Relaxed structures from a DFT study of SiMe4 adsorbed on hydroxylated monoclinic HfO2(-111), with 2.3 terminal OH, 2.3 bridging OH and 2.3 H2O per nm²

They can include metastable forms and reference structures, such as a clean host or a free molecule. Learned potentials proposed many of the starting structures, and made any amorphous part.

A slab (C4H36Hf36O84Si), relaxed in r2SCAN+rVV10 with the first 54 atoms held:
161
Lattice="11.8704 0 0 -4.9449 11.0328 0 0 0 32" pbc="T T F"
H 5.781 0.335 5.001
H 0.175 4.016 5.002
H 6.436 7.677 5
H 2.74 1.61 5.149
H 3.403 8.965 5.148
O 3.085 2.509 5.249
H 2.27 3.106 5.204
H 9.008 5.277 5.155
O -2.521 6.178 5.25
H 8.532 6.772 5.204
O 3.746 9.864 5.249
H 2.93 10.46 5.204
O 6.57 0.337 5.549
O 7.226 7.679 5.548
O 0.965 4.016 5.55
H 7.351 2.435 5.778
H 1.745 6.111 5.779
H -3.86 9.795 5.774
O 7.866 3.129 6.224
O 2.26 6.805 6.224
O -3.345 10.486 6.223
O 10.631 0.476 6.784
O 5.026 4.154 6.785
O -0.58 7.831 6.784
O 4.208 0.469 6.934
O -1.397 4.146 6.936
O 4.867 7.824 6.936
Hf 9.511 2.274 7.338
Hf 3.906 5.952 7.338
Hf -1.699 9.63 7.337
Hf 3.778 2.548 7.42
Hf -1.828 6.225 7.42
Hf 4.438 9.903 7.42
O 8.237 0.675 7.487
O 2.632 4.353 7.487
O -2.974 8.031 7.483
Hf 6.253 0.118 7.598
O 1.75 1.951 7.561
Hf 0.649 3.796 7.598
O 8.016 5.628 7.565
Hf 6.913 7.473 7.598
O 2.41 9.307 7.561
Hf 0.501 0.396 7.899
Hf 6.766 4.074 7.9
Hf 1.161 7.751 7.899
O 5.815 2.093 8.199
O 0.21 5.771 8.199
O 6.476 9.449 8.198
O -0.583 2.231 8.48
O 5.682 5.909 8.48
O 0.077 9.586 8.479
O 8.479 3.11 8.806
O 2.873 6.789 8.806
O -2.731 10.466 8.805
O 3.738 2.849 9.458
O -1.865 6.528 9.461
O 4.4 10.203 9.459
O 6.619 0.16 9.838
O 1.014 3.84 9.839
O 7.279 7.518 9.84
O 0.205 0.291 10.022
O 6.469 3.973 10.023
O 0.865 7.647 10.022
Hf 5.462 1.994 10.358
Hf -0.143 5.673 10.36
Hf 6.123 9.348 10.359
O 4.205 0.413 10.601
Hf -0.264 2.293 10.617
O -1.399 4.092 10.603
Hf 5.999 5.974 10.63
O 4.865 7.769 10.601
Hf 0.395 9.647 10.615
O 9.648 1.683 10.814
Hf 8.509 3.487 10.807
O 4.042 5.36 10.82
Hf 2.908 7.162 10.813
O -1.564 9.038 10.814
Hf -2.702 10.839 10.809
Hf 8.393 0.103 11.035
Hf 2.787 3.777 11.039
Hf -2.818 7.458 11.041
O 1.772 1.803 11.395
O 8.035 5.486 11.393
O 2.433 9.158 11.394
O 7.232 1.941 11.566
O 1.629 5.617 11.576
O -3.98 9.292 11.578
O 4.509 2.919 11.938
O -1.09 6.602 11.943
O 5.175 10.275 11.941
O -0.243 2.648 12.629
O 6.016 6.339 12.647
O 0.413 10.001 12.627
O 8.841 3.541 12.937
O -2.374 10.896 12.942
O 3.241 7.223 12.956
O 8.036 0.01 13.177
O 2.428 3.672 13.187
O -3.168 7.357 13.193
Hf 1.484 1.7 13.522
Hf 7.751 5.376 13.516
Hf 2.143 9.06 13.516
O 0.237 0.141 13.847
Hf 7.597 1.97 13.798
O 6.502 3.814 13.839
Hf 1.999 5.643 13.8
Hf -3.611 9.322 13.81
O 5.612 1.411 13.908
O 0.011 5.091 13.915
O 0.903 7.496 13.866
Hf 4.472 3.224 13.969
Hf -1.128 6.901 13.975
O 6.275 8.767 13.953
Hf 5.133 10.589 13.968
Hf -1.268 3.503 14.096
Hf 4.995 7.181 14.145
Hf -0.611 10.858 14.095
O 9.64 1.624 14.481
O 4.038 5.28 14.462
O -1.567 8.975 14.483
O 3.222 1.624 14.637
O -2.376 5.301 14.632
O 3.877 9.015 14.613
O 0.384 2.647 15.2
O 6.691 6.283 15.183
O 1.046 10.012 15.194
H 0.9 3.346 15.638
H 1.562 10.714 15.628
H 7.199 6.95 15.671
O 7.271 1.731 15.847
O 1.683 5.399 15.855
O -3.917 9.144 15.87
O 5.172 3.272 16.15
H 11.107 0.519 16.238
H 5.975 2.661 16.195
H 5.539 4.166 16.213
H 0.373 6.332 16.207
O -0.436 6.931 16.165
H 6.673 10.065 16.192
O 5.839 10.642 16.16
H -0.086 7.83 16.25
H 8.059 1.726 16.398
H 2.475 5.346 16.398
H -3.12 9.157 16.408
H 3.706 7.175 16.482
H 5.24 8.084 16.706
C 4.526 7.398 17.174
H 5.038 6.471 17.435
H 2.019 9.521 17.491
H 3.543 10.409 17.498
C 2.881 9.788 18.107
Si 3.788 8.261 18.677
H 1.798 6.783 18.823
H 2.522 10.385 18.949
H 5.878 9.407 19.336
C 2.601 7.074 19.506
H 3.106 6.162 19.832
C 5.184 8.724 19.831
H 5.751 7.846 20.151
H 2.135 7.526 20.385
H 4.81 9.223 20.728

A slab (C4H36Hf36O84Si), relaxed in r2SCAN+rVV10 with the first 54 atoms held:
161
Lattice="11.8704 0 0 -4.9449 11.0328 0 0 0 32" pbc="T T F"
H 5.781 0.335 5.001
H 0.175 4.016 5.002
H 6.436 7.677 5
H 2.74 1.61 5.149
H 3.403 8.965 5.148
O 3.085 2.509 5.249
H 2.27 3.106 5.204
H 9.008 5.277 5.155
O -2.521 6.178 5.25
H 8.532 6.772 5.204
O 3.746 9.864 5.249
H 2.93 10.46 5.204
O 6.57 0.337 5.549
O 7.226 7.679 5.548
O 0.965 4.016 5.55
H 7.351 2.435 5.778
H 1.745 6.111 5.779
H -3.86 9.795 5.774
O 7.866 3.129 6.224
O 2.26 6.805 6.224
O -3.345 10.486 6.223
O 10.631 0.476 6.784
O 5.026 4.154 6.785
O -0.58 7.831 6.784
O 4.208 0.469 6.934
O -1.397 4.146 6.936
O 4.867 7.824 6.936
Hf 9.511 2.274 7.338
Hf 3.906 5.952 7.338
Hf -1.699 9.63 7.337
Hf 3.778 2.548 7.42
Hf -1.828 6.225 7.42
Hf 4.438 9.903 7.42
O 8.237 0.675 7.487
O 2.632 4.353 7.487
O -2.974 8.031 7.483
Hf 6.253 0.118 7.598
O 1.75 1.951 7.561
Hf 0.649 3.796 7.598
O 8.016 5.628 7.565
Hf 6.913 7.473 7.598
O 2.41 9.307 7.561
Hf 0.501 0.396 7.899
Hf 6.766 4.074 7.9
Hf 1.161 7.751 7.899
O 5.815 2.093 8.199
O 0.21 5.771 8.199
O 6.476 9.449 8.198
O -0.583 2.231 8.48
O 5.682 5.909 8.48
O 0.077 9.586 8.479
O 8.479 3.11 8.806
O 2.873 6.789 8.806
O -2.731 10.466 8.805
O 3.739 2.849 9.461
O -1.865 6.526 9.459
O 4.398 10.204 9.459
O 6.619 0.162 9.839
O 1.014 3.84 9.841
O 7.279 7.516 9.838
O 0.204 0.295 10.022
O 6.47 3.969 10.022
O 0.864 7.646 10.022
Hf 5.462 1.995 10.36
Hf -0.142 5.671 10.359
Hf 6.122 9.35 10.358
O 4.206 0.414 10.603
Hf -0.266 2.296 10.63
O -1.4 4.091 10.602
Hf 6 5.969 10.616
O 4.865 7.768 10.602
Hf 0.396 9.647 10.617
O 9.647 1.682 10.82
Hf 8.513 3.484 10.813
O 4.041 5.36 10.813
Hf 2.903 7.161 10.81
O -1.563 9.039 10.813
Hf -2.702 10.842 10.807
Hf 8.392 0.1 11.038
Hf 2.787 3.78 11.041
Hf -2.817 7.458 11.036
O 1.77 1.808 11.393
O 8.038 5.481 11.394
O 2.432 9.158 11.395
O 7.234 1.939 11.576
O 1.625 5.614 11.578
O -3.978 9.296 11.566
O 4.515 2.924 11.943
O -1.09 6.598 11.941
O 5.169 10.275 11.938
O -0.25 2.659 12.647
O 6.017 6.321 12.627
O 0.416 10.002 12.629
O 3.23 7.218 12.942
O -2.37 10.896 12.937
O 8.846 3.545 12.956
O 2.437 3.679 13.192
O -3.175 7.365 13.176
O 3.087 11.026 13.187
Hf 1.486 1.698 13.517
Hf 7.747 5.382 13.516
Hf 2.143 9.054 13.522
O 0.237 0.136 13.843
Hf 7.604 1.964 13.8
Hf 1.994 5.644 13.81
O 0.897 7.495 13.849
Hf -3.614 9.324 13.797
O 5.616 1.413 13.914
O 6.508 3.817 13.868
O 6.271 8.765 13.905
Hf 4.477 3.223 13.976
O 0.008 5.089 13.951
Hf -1.133 6.911 13.968
Hf 5.131 10.578 13.969
Hf -1.27 3.502 14.145
Hf 4.994 7.18 14.095
Hf -0.609 10.858 14.095
O 9.643 1.601 14.461
O 4.038 5.297 14.484
O -1.571 8.979 14.481
O 3.228 1.623 14.632
O -2.389 5.337 14.613
O 3.882 8.979 14.637
O 0.426 2.607 15.183
O 6.652 6.337 15.194
O 1.044 10.002 15.2
H 7.166 7.045 15.622
H 1.56 10.701 15.637
H 0.933 3.276 15.669
O -3.942 9.073 15.846
O 7.287 1.718 15.854
O 1.686 5.46 15.87
H 11.146 0.481 16.215
H 5.977 2.65 16.206
O 5.168 3.249 16.166
H 0.405 6.384 16.193
O -0.428 6.961 16.161
H -0.103 7.87 16.24
H 6.632 10.008 16.195
O 5.831 10.621 16.151
H 5.517 4.148 16.254
H 8.078 1.667 16.399
H 2.483 5.473 16.407
H -3.154 9.066 16.396
H 9.308 3.492 16.459
H -1.034 4.398 16.728
C 10.116 3.701 17.169
H 10.625 2.768 17.419
H 7.638 5.847 17.467
H -2.7 6.715 17.56
C 8.479 6.084 18.124
H 7.33 3.071 18.709
Si 9.344 4.526 18.677
H 8.095 6.659 18.97
C 8.114 3.33 19.426
H -0.44 5.613 19.441
H 8.597 2.4 19.739
C -1.163 4.928 19.891
H -0.625 4.03 20.202
H 7.625 3.759 20.305
H -1.559 5.407 20.79

A slab (C4H36Hf36O84Si), relaxed in r2SCAN+rVV10 with the first 54 atoms held:
161
Lattice="11.8704 0 0 -4.9449 11.0328 0 0 0 32" pbc="T T F"
H 5.781 0.335 5.001
H 0.175 4.016 5.002
H 6.436 7.677 5
H 2.74 1.61 5.149
H 3.403 8.965 5.148
O 3.085 2.509 5.249
H 2.27 3.106 5.204
H 9.008 5.277 5.155
O -2.521 6.178 5.25
H 8.532 6.772 5.204
O 3.746 9.864 5.249
H 2.93 10.46 5.204
O 6.57 0.337 5.549
O 7.226 7.679 5.548
O 0.965 4.016 5.55
H 7.351 2.435 5.778
H 1.745 6.111 5.779
H -3.86 9.795 5.774
O 7.866 3.129 6.224
O 2.26 6.805 6.224
O -3.345 10.486 6.223
O 10.631 0.476 6.784
O 5.026 4.154 6.785
O -0.58 7.831 6.784
O 4.208 0.469 6.934
O -1.397 4.146 6.936
O 4.867 7.824 6.936
Hf 9.511 2.274 7.338
Hf 3.906 5.952 7.338
Hf -1.699 9.63 7.337
Hf 3.778 2.548 7.42
Hf -1.828 6.225 7.42
Hf 4.438 9.903 7.42
O 8.237 0.675 7.487
O 2.632 4.353 7.487
O -2.974 8.031 7.483
Hf 6.253 0.118 7.598
O 1.75 1.951 7.561
Hf 0.649 3.796 7.598
O 8.016 5.628 7.565
Hf 6.913 7.473 7.598
O 2.41 9.307 7.561
Hf 0.501 0.396 7.899
Hf 6.766 4.074 7.9
Hf 1.161 7.751 7.899
O 5.815 2.093 8.199
O 0.21 5.771 8.199
O 6.476 9.449 8.198
O -0.583 2.231 8.48
O 5.682 5.909 8.48
O 0.077 9.586 8.479
O 8.479 3.11 8.806
O 2.873 6.789 8.806
O -2.731 10.466 8.805
O 3.739 2.849 9.461
O -1.865 6.526 9.459
O 4.398 10.204 9.459
O 6.619 0.162 9.839
O 1.014 3.84 9.841
O 7.279 7.515 9.838
O 0.204 0.295 10.022
O 6.47 3.969 10.022
O 0.864 7.647 10.022
Hf 5.462 1.995 10.36
Hf -0.142 5.671 10.359
Hf 6.122 9.35 10.358
O 4.206 0.414 10.603
Hf -0.266 2.296 10.63
O -1.4 4.091 10.601
Hf 6 5.969 10.616
O 4.865 7.768 10.602
Hf 0.396 9.647 10.617
O 9.647 1.682 10.82
Hf 8.513 3.484 10.813
O 4.041 5.36 10.813
Hf 2.903 7.161 10.81
O -1.563 9.039 10.813
Hf -2.702 10.842 10.807
Hf 8.393 0.099 11.039
Hf 2.787 3.78 11.041
Hf -2.817 7.458 11.036
O 1.77 1.808 11.393
O 8.038 5.481 11.394
O 2.432 9.158 11.395
O 7.234 1.939 11.576
O 1.625 5.614 11.578
O -3.978 9.296 11.566
O 4.515 2.924 11.943
O -1.09 6.598 11.941
O 5.169 10.275 11.938
O -0.249 2.659 12.647
O 6.017 6.322 12.627
O 0.416 10.002 12.629
O 3.23 7.218 12.943
O -2.37 10.896 12.937
O 8.846 3.545 12.956
O 2.437 3.679 13.192
O -3.175 7.365 13.177
O 3.087 11.026 13.187
Hf 1.486 1.698 13.516
Hf 7.747 5.382 13.516
Hf 2.143 9.054 13.522
O 0.237 0.136 13.841
Hf 7.604 1.964 13.8
Hf 1.994 5.644 13.81
O 0.897 7.495 13.85
Hf -3.614 9.324 13.798
O 5.616 1.413 13.913
O 6.508 3.817 13.867
O 6.271 8.765 13.906
Hf 4.477 3.223 13.975
O 0.008 5.089 13.951
Hf -1.133 6.911 13.968
Hf 5.131 10.578 13.969
Hf -1.27 3.502 14.145
Hf 4.994 7.18 14.095
Hf -0.609 10.858 14.096
O 9.643 1.601 14.46
O 4.038 5.297 14.484
O -1.571 8.978 14.482
O 3.229 1.623 14.632
O -2.389 5.337 14.613
O 3.882 8.978 14.637
O 0.426 2.607 15.183
O 6.651 6.335 15.194
O 1.044 10.003 15.2
H 7.167 7.04 15.626
H 1.561 10.703 15.636
H 0.934 3.276 15.669
O -3.941 9.078 15.847
O 7.287 1.718 15.854
O 1.686 5.459 15.87
H 11.146 0.484 16.213
H 5.977 2.651 16.206
O 5.168 3.251 16.165
H 0.405 6.382 16.192
O -0.428 6.959 16.161
H -0.104 7.868 16.241
H 6.634 10.011 16.195
O 5.832 10.624 16.151
H 5.519 4.149 16.251
H 8.078 1.665 16.399
H 2.483 5.472 16.407
H -3.153 9.073 16.397
H 9.306 3.489 16.462
H -1.036 4.397 16.721
C 10.118 3.701 17.167
H 10.628 2.769 17.417
H 7.622 5.83 17.48
H -2.721 6.71 17.546
C 8.47 6.078 18.123
H 7.352 3.061 18.736
Si 9.354 4.53 18.676
H 8.094 6.656 18.971
C 8.141 3.33 19.445
H -0.43 5.637 19.41
H 8.633 2.406 19.759
C -1.144 4.951 19.873
H -0.595 4.059 20.185
H 7.656 3.761 20.325
H -1.533 5.434 20.772

A slab (C4H36Hf36O84Si), relaxed in r2SCAN+rVV10 with the first 54 atoms held:
161
Lattice="11.8704 0 0 -4.9449 11.0328 0 0 0 32" pbc="T T F"
H 5.781 0.335 5.001
H 0.175 4.016 5.002
H 6.436 7.677 5
H 2.74 1.61 5.149
H 3.403 8.965 5.148
O 3.085 2.509 5.249
H 2.27 3.106 5.204
H 9.008 5.277 5.155
O -2.521 6.178 5.25
H 8.532 6.772 5.204
O 3.746 9.864 5.249
H 2.93 10.46 5.204
O 6.57 0.337 5.549
O 7.226 7.679 5.548
O 0.965 4.016 5.55
H 7.351 2.435 5.778
H 1.745 6.111 5.779
H -3.86 9.795 5.774
O 7.866 3.129 6.224
O 2.26 6.805 6.224
O -3.345 10.486 6.223
O 10.631 0.476 6.784
O 5.026 4.154 6.785
O -0.58 7.831 6.784
O 4.208 0.469 6.934
O -1.397 4.146 6.936
O 4.867 7.824 6.936
Hf 9.511 2.274 7.338
Hf 3.906 5.952 7.338
Hf -1.699 9.63 7.337
Hf 3.778 2.548 7.42
Hf -1.828 6.225 7.42
Hf 4.438 9.903 7.42
O 8.237 0.675 7.487
O 2.632 4.353 7.487
O -2.974 8.031 7.483
Hf 6.253 0.118 7.598
O 1.75 1.951 7.561
Hf 0.649 3.796 7.598
O 8.016 5.628 7.565
Hf 6.913 7.473 7.598
O 2.41 9.307 7.561
Hf 0.501 0.396 7.899
Hf 6.766 4.074 7.9
Hf 1.161 7.751 7.899
O 5.815 2.093 8.199
O 0.21 5.771 8.199
O 6.476 9.449 8.198
O -0.583 2.231 8.48
O 5.682 5.909 8.48
O 0.077 9.586 8.479
O 8.479 3.11 8.806
O 2.873 6.789 8.806
O -2.731 10.466 8.805
O 3.739 2.848 9.461
O -1.866 6.524 9.459
O 4.398 10.203 9.46
O 6.619 0.162 9.84
O 1.014 3.84 9.84
O 7.279 7.515 9.838
O 0.205 0.294 10.022
O 6.471 3.969 10.022
O 0.865 7.647 10.022
Hf 5.462 1.995 10.361
Hf -0.142 5.671 10.359
Hf 6.121 9.35 10.36
O 4.206 0.414 10.606
Hf -0.266 2.295 10.625
O -1.4 4.091 10.604
Hf 6 5.969 10.617
O 4.866 7.769 10.607
Hf 0.396 9.647 10.617
O 9.647 1.683 10.816
Hf 8.512 3.484 10.813
O 4.04 5.361 10.811
Hf 2.904 7.161 10.811
O -1.564 9.038 10.812
Hf -2.701 10.841 10.807
Hf 8.393 0.1 11.04
Hf 2.788 3.78 11.041
Hf -2.817 7.457 11.036
O 1.77 1.807 11.394
O 8.036 5.48 11.398
O 2.433 9.158 11.397
O 7.234 1.939 11.577
O 1.626 5.614 11.576
O -3.978 9.293 11.568
O 4.517 2.93 11.942
O -1.09 6.6 11.94
O 5.173 10.281 11.94
O -0.254 2.65 12.642
O 6.013 6.314 12.631
O 0.415 9.997 12.628
O 3.23 7.216 12.945
O -2.374 10.892 12.936
O 8.841 3.542 12.954
O 2.435 3.679 13.192
O -3.174 7.36 13.179
O 3.094 11.029 13.188
Hf 1.485 1.697 13.518
Hf 7.744 5.38 13.523
Hf 2.143 9.055 13.525
Hf 7.598 1.964 13.804
Hf 1.992 5.643 13.81
Hf -3.616 9.321 13.796
O 0.238 0.135 13.856
O 5.611 1.412 13.897
O 6.508 3.816 13.89
O 0.005 5.089 13.936
O 0.897 7.496 13.854
O 6.268 8.768 13.901
Hf 4.474 3.224 13.978
Hf -1.133 6.909 13.968
Hf 5.131 10.578 13.974
Hf -1.269 3.497 14.132
Hf 4.994 7.177 14.099
Hf -0.61 10.856 14.093
O 9.638 1.613 14.487
O 4.037 5.296 14.49
O -1.573 8.977 14.481
O 3.225 1.619 14.626
O 9.481 5.326 14.622
O 3.883 8.979 14.638
O 0.42 2.62 15.181
O 6.665 6.354 15.194
O 1.046 10.011 15.195
H 7.175 7.076 15.607
H 1.562 10.719 15.624
H 0.919 3.305 15.655
O 7.26 1.652 15.846
O -3.943 9.042 15.845
O 1.679 5.435 15.865
H 11.147 0.464 16.241
H 5.931 2.567 16.196
O 5.121 3.166 16.163
H 0.379 6.348 16.197
O -0.442 6.939 16.154
H 6.628 9.991 16.2
O 5.83 10.607 16.157
H -0.105 7.842 16.252
H 8.052 1.652 16.39
H 5.466 4.046 16.369
H 2.476 5.449 16.402
H -3.147 9.048 16.385
H -1.568 4.542 16.59
H 10.018 2.832 17.057
H 7.396 4.949 17.228
C -1.514 3.814 17.407
H -0.469 3.719 17.71
H 7.141 3.408 18.07
C 7.487 4.437 18.192
H -2.237 6.861 18.266
Si 9.262 4.477 18.784
H 6.817 4.93 18.901
C -2.111 6.239 19.155
H -1.062 6.307 19.454
H -2.718 6.662 19.96
H 9.186 2.366 20.097
C 9.45 3.406 20.307
H -1.393 3.417 20.676
H 8.804 3.752 21.117

A slab (H24Hf36O84), relaxed in r2SCAN+rVV10 with the first 54 atoms held:
144
Lattice="11.8704 0 0 -4.9449 11.0328 0 0 0 28" pbc="T T F"
H 5.781 0.335 5.001
H 0.175 4.016 5.002
H 6.436 7.677 5
H 2.74 1.61 5.149
H 3.403 8.965 5.148
O 3.085 2.509 5.249
H 2.27 3.106 5.204
H 9.008 5.277 5.155
O -2.521 6.178 5.25
H 8.532 6.772 5.204
O 3.746 9.864 5.249
H 2.93 10.46 5.204
O 6.57 0.337 5.549
O 0.965 4.016 5.55
O 7.226 7.679 5.548
H 7.351 2.435 5.778
H 1.745 6.111 5.779
H -3.86 9.795 5.774
O 7.866 3.129 6.224
O 2.26 6.805 6.224
O -3.345 10.486 6.223
O 10.631 0.476 6.784
O 5.026 4.154 6.785
O -0.58 7.831 6.784
O 4.208 0.469 6.934
O -1.397 4.146 6.936
O 4.867 7.824 6.936
Hf 9.511 2.274 7.338
Hf 3.906 5.952 7.338
Hf -1.699 9.63 7.337
Hf 3.778 2.548 7.42
Hf -1.828 6.225 7.42
Hf 4.438 9.903 7.42
O 8.237 0.675 7.487
O 2.632 4.353 7.487
O -2.974 8.031 7.483
Hf 6.253 0.118 7.598
O 1.75 1.951 7.561
Hf 0.649 3.796 7.598
O 8.016 5.628 7.565
Hf 6.913 7.473 7.598
O 2.41 9.307 7.561
Hf 0.501 0.396 7.899
Hf 6.766 4.074 7.9
Hf 1.161 7.751 7.899
O 5.815 2.093 8.199
O 0.21 5.771 8.199
O 6.476 9.449 8.198
O -0.583 2.231 8.48
O 5.682 5.909 8.48
O 0.077 9.586 8.479
O 8.479 3.11 8.806
O 2.873 6.789 8.806
O -2.731 10.466 8.805
O 3.739 2.849 9.46
O -1.866 6.527 9.46
O 4.399 10.204 9.46
O 6.619 0.161 9.839
O 1.014 3.839 9.839
O 7.279 7.517 9.839
O 0.206 0.292 10.022
O 6.471 3.97 10.022
O 0.865 7.648 10.022
Hf 5.462 1.994 10.361
Hf -0.144 5.672 10.361
Hf 6.122 9.35 10.361
O 4.206 0.414 10.604
Hf -0.264 2.292 10.618
O -1.399 4.092 10.606
Hf 6.002 5.97 10.618
O 4.866 7.769 10.605
Hf 0.397 9.648 10.618
O 9.647 1.683 10.815
Hf 8.51 3.485 10.81
O 4.042 5.361 10.815
Hf 2.904 7.163 10.81
O -1.563 9.039 10.815
Hf -2.701 10.84 10.81
Hf 8.393 0.101 11.041
Hf 2.788 3.779 11.041
Hf -2.817 7.457 11.041
O 1.772 1.805 11.398
O 8.037 5.482 11.398
O 2.432 9.16 11.398
O 7.233 1.937 11.573
O 1.628 5.615 11.573
O -3.978 9.293 11.574
O 4.513 2.924 11.943
O -1.091 6.603 11.942
O 5.174 10.281 11.943
O -0.246 2.644 12.631
O 6.02 6.325 12.63
O 0.415 10.003 12.631
O 8.835 3.543 12.943
O 3.229 7.221 12.943
O -2.375 10.898 12.943
O 8.038 0 13.192
O 2.433 3.677 13.191
O -3.172 7.355 13.191
Hf 1.483 1.701 13.527
Hf 7.748 5.379 13.526
Hf 2.143 9.056 13.526
Hf 7.598 1.969 13.806
Hf 1.992 5.645 13.804
Hf -3.613 9.322 13.805
O 0.239 0.141 13.868
O 5.612 1.415 13.914
O 6.502 3.82 13.859
O 0.005 5.092 13.908
O 0.898 7.497 13.865
O 6.27 8.77 13.909
Hf 4.472 3.226 13.977
Hf -1.134 6.903 13.977
Hf 5.132 10.581 13.977
Hf -1.27 3.502 14.098
Hf 4.995 7.18 14.098
Hf -0.61 10.858 14.098
O 9.642 1.621 14.481
O 4.035 5.301 14.48
O -1.569 8.977 14.482
O 3.223 1.625 14.637
O 9.488 5.303 14.636
O 3.883 8.981 14.637
O 0.388 2.657 15.199
O 6.652 6.333 15.198
O 1.048 10.009 15.199
H 0.904 3.359 15.634
H 7.167 7.035 15.635
H 1.563 10.707 15.641
O 1.665 5.383 15.849
O 7.277 1.735 15.854
O -3.938 9.053 15.85
H 5.972 2.66 16.203
O 5.159 3.257 16.157
H 0.358 6.31 16.201
O -0.449 6.915 16.159
H 6.623 9.991 16.204
O 5.818 10.597 16.16
H 11.12 0.457 16.267
H 5.506 4.155 16.26
H -0.095 7.809 16.272
H 8.069 1.735 16.4
H 2.456 5.38 16.396
H -3.147 9.048 16.395
